Relaxed structures from a DFT study of Mo(NH2)(HI)I2 adsorbed on Mo/N-terminated β-Mo2N(001)

They can include metastable forms and reference structures, such as a clean host or a free molecule. Learned potentials proposed many of the starting structures, and made any amorphous part.

A slab (H3I3Mo73N37), relaxed in rev-vdW-DF2 with the first 72 atoms held:
116
Lattice="12.0037 0 0 -3.0009 9.0027 0 0 0 27.5" pbc="T T F"
Mo 1.511 1.5 6
Mo 7.512 1.5 6
Mo -1.49 4.501 6
Mo 4.511 4.501 6
Mo 1.51 7.502 6
Mo 7.512 7.502 6
N 0.01 0 6.094
N 6.012 0 6.094
N 3.011 3.001 6.094
N 9.013 3.001 6.094
N 0.01 6.002 6.094
N 6.012 6.002 6.094
Mo 4.511 1.5 6.189
Mo 10.513 1.5 6.189
Mo 1.511 4.501 6.189
Mo 7.512 4.501 6.189
Mo -1.49 7.502 6.189
Mo 4.511 7.502 6.189
Mo 3.011 0 7.997
Mo 9.013 0 7.997
Mo 0.01 3.001 7.997
Mo 6.012 3.001 7.997
Mo 3.011 6.002 7.997
Mo 9.013 6.002 7.997
N 1.511 1.5 8.091
N 7.512 1.5 8.091
N -1.49 4.501 8.091
N 4.511 4.501 8.091
N 1.51 7.502 8.091
N 7.512 7.502 8.091
Mo 0.01 0 8.185
Mo 6.012 0 8.185
Mo 3.011 3.001 8.185
Mo 9.013 3.001 8.185
Mo 0.01 6.002 8.185
Mo 6.012 6.002 8.185
Mo 4.511 1.5 9.993
Mo 10.513 1.5 9.993
Mo 1.511 4.501 9.993
Mo 7.512 4.501 9.993
Mo -1.49 7.502 9.993
Mo 4.511 7.502 9.993
N 3.011 0 10.088
N 9.013 0 10.088
N 0.01 3.001 10.088
N 6.012 3.001 10.088
N 3.011 6.002 10.088
N 9.013 6.002 10.088
Mo 1.511 1.5 10.182
Mo 7.512 1.5 10.182
Mo -1.49 4.501 10.182
Mo 4.511 4.501 10.182
Mo 1.51 7.502 10.182
Mo 7.512 7.502 10.182
Mo 0.01 0 11.99
Mo 6.012 0 11.99
Mo 3.011 3.001 11.99
Mo 9.013 3.001 11.99
Mo 0.01 6.002 11.99
Mo 6.012 6.002 11.99
N 4.511 1.5 12.084
N 10.513 1.5 12.084
N 1.511 4.501 12.084
N 7.512 4.501 12.084
N -1.49 7.502 12.084
N 4.511 7.502 12.084
Mo 3.011 0 12.178
Mo 9.013 0 12.178
Mo 0.01 3.001 12.178
Mo 6.012 3.001 12.178
Mo 3.011 6.002 12.178
Mo 9.013 6.002 12.178
N 9.012 3.015 14.044
N 0.012 5.989 14.031
N -2.997 8.997 14.014
N 3.015 2.989 14.06
Mo -1.458 4.475 14.065
N 6.015 6.006 14.054
Mo 7.491 7.534 14.094
N 3.01 9.002 14.066
Mo 1.518 1.448 14.166
Mo 4.526 1.513 14.238
Mo 7.495 1.525 14.165
Mo 7.426 4.426 14.214
Mo 4.533 4.478 14.168
Mo -1.474 7.542 14.233
Mo 1.476 7.506 14.161
Mo 10.521 1.518 14.26
Mo 1.52 4.477 14.261
Mo 4.517 7.524 14.268
Mo 9.022 0.027 15.982
Mo 0.03 3.041 15.986
Mo 6.057 3.046 15.995
Mo 3.028 6.004 15.981
Mo 5.948 0.013 16.087
Mo 3.039 2.955 16.08
Mo 8.967 2.975 16.063
Mo 5.975 5.972 16.077
Mo -0.008 6.108 16.081
Mo -2.97 8.997 16.119
Mo 0.007 8.979 16.077
N -1.476 4.441 16.162
N 7.435 7.534 16.219
N 1.49 1.522 16.265
N 7.481 1.464 16.287
N 4.477 4.484 16.296
Mo 9.107 6.097 16.282
N 1.556 7.464 16.29
Mo -1.699 7.074 17.957
I 7.467 4.449 18.24
N -2.795 8.84 18.255
I 4.245 1.27 18.354
H 0.675 0.639 18.689
H 8.316 8.675 18.738
I -0.194 5.111 19.192
H -1.035 4.722 20.69

A slab (H3I3Mo73N37), relaxed in rev-vdW-DF2 with the first 72 atoms held:
116
Lattice="12.0037 0 0 -3.0009 9.0027 0 0 0 27.5" pbc="T T F"
Mo 1.511 1.5 6
Mo 7.512 1.5 6
Mo -1.49 4.501 6
Mo 4.511 4.501 6
Mo 1.51 7.502 6
Mo 7.512 7.502 6
N 0.01 0 6.094
N 6.012 0 6.094
N 3.011 3.001 6.094
N 9.013 3.001 6.094
N 0.01 6.002 6.094
N 6.012 6.002 6.094
Mo 4.511 1.5 6.189
Mo 10.513 1.5 6.189
Mo 1.511 4.501 6.189
Mo 7.512 4.501 6.189
Mo -1.49 7.502 6.189
Mo 4.511 7.502 6.189
Mo 3.011 0 7.997
Mo 9.013 0 7.997
Mo 0.01 3.001 7.997
Mo 6.012 3.001 7.997
Mo 3.011 6.002 7.997
Mo 9.013 6.002 7.997
N 1.511 1.5 8.091
N 7.512 1.5 8.091
N -1.49 4.501 8.091
N 4.511 4.501 8.091
N 1.51 7.502 8.091
N 7.512 7.502 8.091
Mo 0.01 0 8.185
Mo 6.012 0 8.185
Mo 3.011 3.001 8.185
Mo 9.013 3.001 8.185
Mo 0.01 6.002 8.185
Mo 6.012 6.002 8.185
Mo 4.511 1.5 9.993
Mo 10.513 1.5 9.993
Mo 1.511 4.501 9.993
Mo 7.512 4.501 9.993
Mo -1.49 7.502 9.993
Mo 4.511 7.502 9.993
N 3.011 0 10.088
N 9.013 0 10.088
N 0.01 3.001 10.088
N 6.012 3.001 10.088
N 3.011 6.002 10.088
N 9.013 6.002 10.088
Mo 1.511 1.5 10.182
Mo 7.512 1.5 10.182
Mo -1.49 4.501 10.182
Mo 4.511 4.501 10.182
Mo 1.51 7.502 10.182
Mo 7.512 7.502 10.182
Mo 0.01 0 11.99
Mo 6.012 0 11.99
Mo 3.011 3.001 11.99
Mo 9.013 3.001 11.99
Mo 0.01 6.002 11.99
Mo 6.012 6.002 11.99
N 4.511 1.5 12.084
N 10.513 1.5 12.084
N 1.511 4.501 12.084
N 7.512 4.501 12.084
N -1.49 7.502 12.084
N 4.511 7.502 12.084
Mo 3.011 0 12.178
Mo 9.013 0 12.178
Mo 0.01 3.001 12.178
Mo 6.012 3.001 12.178
Mo 3.011 6.002 12.178
Mo 9.013 6.002 12.178
N 3.005 3.007 14.033
N 3.014 8.995 14.03
N 0.007 0.002 14.055
Mo 1.499 1.525 14.055
N 9.011 2.999 14.066
N -0.008 6.01 14.05
N 6.021 5.989 14.06
Mo 1.531 7.494 14.063
Mo 4.536 1.526 14.206
Mo 7.492 1.486 14.163
Mo -1.502 4.508 14.175
Mo 4.503 4.47 14.166
Mo -1.554 7.449 14.233
Mo 7.524 7.497 14.17
Mo 10.518 1.503 14.275
Mo 1.505 4.529 14.256
Mo 7.525 4.506 14.272
Mo 4.505 7.469 14.261
Mo 9.024 -0.001 15.983
Mo 0.013 3.01 15.984
Mo -0.031 5.995 16.047
Mo 3.012 6.008 15.98
Mo 6.011 6.029 16.048
Mo 9.012 6.004 15.986
Mo 6.008 0.006 16.094
Mo 5.964 2.942 16.072
Mo 3.015 3.009 16.099
Mo 9.051 2.997 16.059
Mo 8.992 8.965 16.058
Mo 3.131 0.133 16.172
N 1.439 1.505 16.151
N 1.499 7.444 16.165
N 7.563 1.493 16.279
N 4.523 4.534 16.289
N 10.491 4.511 16.367
N 7.507 7.482 16.365
Mo 4.169 1.163 18.104
N 5.728 2.716 18.165
H 6.579 2.392 18.639
H 5.404 3.571 18.63
I 2.41 3.223 18.848
I 3.235 8.412 18.851
I -0.666 8.333 19.192
H -0.461 8.482 20.908

A slab (H3I3Mo73N37), relaxed in rev-vdW-DF2 with the first 72 atoms held:
116
Lattice="12.0037 0 0 -3.0009 9.0027 0 0 0 27.5" pbc="T T F"
Mo 1.511 1.5 6
Mo 7.512 1.5 6
Mo -1.49 4.501 6
Mo 4.511 4.501 6
Mo 1.51 7.502 6
Mo 7.512 7.502 6
N 0.01 0 6.094
N 6.012 0 6.094
N 3.011 3.001 6.094
N 9.013 3.001 6.094
N 0.01 6.002 6.094
N 6.012 6.002 6.094
Mo 4.511 1.5 6.189
Mo 10.513 1.5 6.189
Mo 1.511 4.501 6.189
Mo 7.512 4.501 6.189
Mo -1.49 7.502 6.189
Mo 4.511 7.502 6.189
Mo 3.011 0 7.997
Mo 9.013 0 7.997
Mo 0.01 3.001 7.997
Mo 6.012 3.001 7.997
Mo 3.011 6.002 7.997
Mo 9.013 6.002 7.997
N 1.511 1.5 8.091
N 7.512 1.5 8.091
N -1.49 4.501 8.091
N 4.511 4.501 8.091
N 1.51 7.502 8.091
N 7.512 7.502 8.091
Mo 0.01 0 8.185
Mo 6.012 0 8.185
Mo 3.011 3.001 8.185
Mo 9.013 3.001 8.185
Mo 0.01 6.002 8.185
Mo 6.012 6.002 8.185
Mo 4.511 1.5 9.993
Mo 10.513 1.5 9.993
Mo 1.511 4.501 9.993
Mo 7.512 4.501 9.993
Mo -1.49 7.502 9.993
Mo 4.511 7.502 9.993
N 3.011 0 10.088
N 9.013 0 10.088
N 0.01 3.001 10.088
N 6.012 3.001 10.088
N 3.011 6.002 10.088
N 9.013 6.002 10.088
Mo 1.511 1.5 10.182
Mo 7.512 1.5 10.182
Mo -1.49 4.501 10.182
Mo 4.511 4.501 10.182
Mo 1.51 7.502 10.182
Mo 7.512 7.502 10.182
Mo 0.01 0 11.99
Mo 6.012 0 11.99
Mo 3.011 3.001 11.99
Mo 9.013 3.001 11.99
Mo 0.01 6.002 11.99
Mo 6.012 6.002 11.99
N 4.511 1.5 12.084
N 10.513 1.5 12.084
N 1.511 4.501 12.084
N 7.512 4.501 12.084
N -1.49 7.502 12.084
N 4.511 7.502 12.084
Mo 3.011 0 12.178
Mo 9.013 0 12.178
Mo 0.01 3.001 12.178
Mo 6.012 3.001 12.178
Mo 3.011 6.002 12.178
Mo 9.013 6.002 12.178
N 3.005 3.006 14.033
N 3.014 8.995 14.029
N 0.007 0.001 14.055
Mo 1.498 1.525 14.056
N 9.01 2.998 14.066
N -0.008 6.009 14.05
N 6.021 5.989 14.06
Mo 1.532 7.494 14.063
Mo 4.536 1.527 14.206
Mo 7.491 1.486 14.162
Mo -1.502 4.508 14.175
Mo 4.503 4.47 14.165
Mo -1.554 7.449 14.233
Mo 7.524 7.497 14.17
Mo 10.519 1.504 14.275
Mo 1.506 4.53 14.256
Mo 7.525 4.507 14.272
Mo 4.505 7.469 14.261
Mo 9.024 0 15.983
Mo 0.013 3.011 15.984
Mo -0.031 5.995 16.047
Mo 3.012 6.008 15.981
Mo 6.011 6.029 16.048
Mo 9.013 6.005 15.986
Mo 6.008 0.004 16.094
Mo 5.964 2.941 16.072
Mo 3.014 3.009 16.099
Mo 9.051 2.997 16.059
Mo 8.992 8.965 16.058
Mo 3.131 0.134 16.172
N 1.439 1.504 16.152
N 1.499 7.443 16.166
N 7.562 1.493 16.278
N 4.522 4.533 16.288
N 10.491 4.51 16.367
N 7.507 7.483 16.365
Mo 4.171 1.16 18.103
N 5.728 2.715 18.164
H 6.576 2.392 18.642
H 5.403 3.571 18.626
I 3.239 8.408 18.849
I 2.415 3.22 18.851
I -0.659 8.321 19.19
H -0.442 8.45 20.906

A slab (H3I3Mo73N37), relaxed in rev-vdW-DF2 with the first 72 atoms held:
116
Lattice="12.0037 0 0 -3.0009 9.0027 0 0 0 27.5" pbc="T T F"
Mo 1.511 1.5 6
Mo 7.512 1.5 6
Mo -1.49 4.501 6
Mo 4.511 4.501 6
Mo 1.51 7.502 6
Mo 7.512 7.502 6
N 0.01 0 6.094
N 6.012 0 6.094
N 3.011 3.001 6.094
N 9.013 3.001 6.094
N 0.01 6.002 6.094
N 6.012 6.002 6.094
Mo 4.511 1.5 6.189
Mo 10.513 1.5 6.189
Mo 1.511 4.501 6.189
Mo 7.512 4.501 6.189
Mo -1.49 7.502 6.189
Mo 4.511 7.502 6.189
Mo 3.011 0 7.997
Mo 9.013 0 7.997
Mo 0.01 3.001 7.997
Mo 6.012 3.001 7.997
Mo 3.011 6.002 7.997
Mo 9.013 6.002 7.997
N 1.511 1.5 8.091
N 7.512 1.5 8.091
N -1.49 4.501 8.091
N 4.511 4.501 8.091
N 1.51 7.502 8.091
N 7.512 7.502 8.091
Mo 0.01 0 8.185
Mo 6.012 0 8.185
Mo 3.011 3.001 8.185
Mo 9.013 3.001 8.185
Mo 0.01 6.002 8.185
Mo 6.012 6.002 8.185
Mo 4.511 1.5 9.993
Mo 10.513 1.5 9.993
Mo 1.511 4.501 9.993
Mo 7.512 4.501 9.993
Mo -1.49 7.502 9.993
Mo 4.511 7.502 9.993
N 3.011 0 10.088
N 9.013 0 10.088
N 0.01 3.001 10.088
N 6.012 3.001 10.088
N 3.011 6.002 10.088
N 9.013 6.002 10.088
Mo 1.511 1.5 10.182
Mo 7.512 1.5 10.182
Mo -1.49 4.501 10.182
Mo 4.511 4.501 10.182
Mo 1.51 7.502 10.182
Mo 7.512 7.502 10.182
Mo 0.01 0 11.99
Mo 6.012 0 11.99
Mo 3.011 3.001 11.99
Mo 9.013 3.001 11.99
Mo 0.01 6.002 11.99
Mo 6.012 6.002 11.99
N 4.511 1.5 12.084
N 10.513 1.5 12.084
N 1.511 4.501 12.084
N 7.512 4.501 12.084
N -1.49 7.502 12.084
N 4.511 7.502 12.084
Mo 3.011 0 12.178
Mo 9.013 0 12.178
Mo 0.01 3.001 12.178
Mo 6.012 3.001 12.178
Mo 3.011 6.002 12.178
Mo 9.013 6.002 12.178
N -0.004 0.013 14.015
N -0.002 6.008 14.033
Mo 1.578 7.432 13.973
N 3.015 8.992 14.031
Mo 1.501 1.512 14.095
N 3.002 2.999 14.076
N 9.003 3.007 14.077
N 6.008 6.002 14.073
Mo 7.489 1.5 14.178
Mo 4.571 1.569 14.223
Mo 4.498 4.471 14.194
Mo -1.507 4.551 14.183
Mo -1.555 7.487 14.246
Mo 7.535 7.526 14.181
Mo 10.516 1.502 14.282
Mo 1.497 4.525 14.279
Mo 7.514 4.524 14.267
Mo 4.494 7.495 14.271
Mo 0.067 8.945 15.905
Mo 9.008 0.01 15.975
Mo 6.005 3.016 16.003
Mo 0.005 3.108 15.99
Mo 3.013 6.008 15.976
Mo 8.97 6.008 15.993
Mo 6.009 0.107 16.075
Mo 3.033 3.027 16.147
Mo 9.017 3.004 16.064
Mo -0.079 6.043 16.089
Mo 5.981 6.039 16.062
N 1.563 7.472 16.097
Mo 8.965 8.946 16.125
N 1.401 1.605 16.203
N 7.554 1.529 16.337
N 10.442 4.547 16.343
N 4.554 4.528 16.352
N 7.462 7.493 16.353
Mo 2.304 0.645 17.923
N 0.211 0.223 18.235
H -0.296 1.032 18.61
I 5.017 1.075 18.631
I 1.585 3.598 18.556
H 8.996 8.413 18.82
I -0.421 6.975 18.867
H 2.282 8.999 20.006

A slab (H3I3Mo73N37), relaxed in rev-vdW-DF2 with the first 72 atoms held:
116
Lattice="12.0037 0 0 -3.0009 9.0027 0 0 0 27.5" pbc="T T F"
Mo 1.511 1.5 6
Mo 7.512 1.5 6
Mo -1.49 4.501 6
Mo 4.511 4.501 6
Mo 1.51 7.502 6
Mo 7.512 7.502 6
N 0.01 0 6.094
N 6.012 0 6.094
N 3.011 3.001 6.094
N 9.013 3.001 6.094
N 0.01 6.002 6.094
N 6.012 6.002 6.094
Mo 4.511 1.5 6.189
Mo 10.513 1.5 6.189
Mo 1.511 4.501 6.189
Mo 7.512 4.501 6.189
Mo -1.49 7.502 6.189
Mo 4.511 7.502 6.189
Mo 3.011 0 7.997
Mo 9.013 0 7.997
Mo 0.01 3.001 7.997
Mo 6.012 3.001 7.997
Mo 3.011 6.002 7.997
Mo 9.013 6.002 7.997
N 1.511 1.5 8.091
N 7.512 1.5 8.091
N -1.49 4.501 8.091
N 4.511 4.501 8.091
N 1.51 7.502 8.091
N 7.512 7.502 8.091
Mo 0.01 0 8.185
Mo 6.012 0 8.185
Mo 3.011 3.001 8.185
Mo 9.013 3.001 8.185
Mo 0.01 6.002 8.185
Mo 6.012 6.002 8.185
Mo 4.511 1.5 9.993
Mo 10.513 1.5 9.993
Mo 1.511 4.501 9.993
Mo 7.512 4.501 9.993
Mo -1.49 7.502 9.993
Mo 4.511 7.502 9.993
N 3.011 0 10.088
N 9.013 0 10.088
N 0.01 3.001 10.088
N 6.012 3.001 10.088
N 3.011 6.002 10.088
N 9.013 6.002 10.088
Mo 1.511 1.5 10.182
Mo 7.512 1.5 10.182
Mo -1.49 4.501 10.182
Mo 4.511 4.501 10.182
Mo 1.51 7.502 10.182
Mo 7.512 7.502 10.182
Mo 0.01 0 11.99
Mo 6.012 0 11.99
Mo 3.011 3.001 11.99
Mo 9.013 3.001 11.99
Mo 0.01 6.002 11.99
Mo 6.012 6.002 11.99
N 4.511 1.5 12.084
N 10.513 1.5 12.084
N 1.511 4.501 12.084
N 7.512 4.501 12.084
N -1.49 7.502 12.084
N 4.511 7.502 12.084
Mo 3.011 0 12.178
Mo 9.013 0 12.178
Mo 0.01 3.001 12.178
Mo 6.012 3.001 12.178
Mo 3.011 6.002 12.178
Mo 9.013 6.002 12.178
N 11.996 0.014 14.049
N 3.026 2.993 14.027
Mo 4.587 4.421 13.985
N 6.016 5.997 14.031
N 3.008 8.992 14.015
Mo 1.486 1.544 14.149
N 9.004 3.003 14.066
N 0.011 6.01 14.088
Mo 7.496 1.465 14.176
Mo 1.435 4.447 14.225
Mo -1.491 4.515 14.183
Mo -1.492 7.512 14.243
Mo 1.509 7.517 14.176
Mo 7.491 7.496 14.168
Mo 4.524 1.494 14.292
Mo 10.494 1.489 14.266
Mo 7.491 4.493 14.273
Mo 4.555 7.563 14.251
Mo 3.13 5.937 15.917
Mo 2.901 0.035 15.984
Mo 9.018 0.027 15.991
Mo 6.018 2.993 15.968
Mo -0.012 3.051 15.995
Mo 9.056 6.051 15.995
Mo 6.051 0.028 16.131
Mo 2.92 3.024 16.065
Mo 8.978 3.019 16.055
N 4.562 4.424 16.129
Mo -0.041 5.993 16.149
Mo 6.009 6.039 16.092
Mo -2.967 8.946 16.073
N 1.418 1.546 16.278
N 7.539 1.512 16.345
N 10.456 4.477 16.338
N 7.486 7.514 16.287
N 1.329 7.645 16.339
Mo 2.406 6.672 17.883
N 2.847 8.753 18.245
I -1.559 7.524 18.266
H 5.036 0.238 18.641
I 1.919 3.992 18.654
H 3.664 8.961 18.826
I 5.133 6.362 18.871
H 3.049 3.695 19.984
